Relaxed crystal structures

HoBO3 (R-3c), relaxed in r2SCAN:
{"group": "R-3c", "cell": {"a": 4.952, "c": 16.481}, "sites": [["Ho", "6b", 0, 0, 0], ["B", "6a", 0, 0, 0.25], ["O", "18e", 0.2783, 0, 0.25]]}
